Relaxed crystal structures

Ca6Ge2O (P21/c), relaxed in r2SCAN:
{"group": "P2_1/c", "cell": {"a": 6.779, "b": 6.91, "c": 11.775, "beta": 125.1}, "sites": [["Ca", "4e", 0.1741, 0.0142, 0.2442], ["Ca", "4e", 0.2381, 0.7151, 0.0366], ["Ca", "4e", 0.3221, 0.2024, 0.0376], ["Ge", "4e", 0.2604, 0.0425, 0.7502], ["O", "2a", 0, 0, 0]]}

Ca3GeN (Pm-3m), no spin, relaxed in r2SCAN:
{"group": "Pm-3m", "cell": {"a": 4.791}, "sites": [["Ca", "3c", 0, 0.5, 0.5], ["Ge", "1a", 0, 0, 0], ["N", "1b", 0.5, 0.5, 0.5]]}
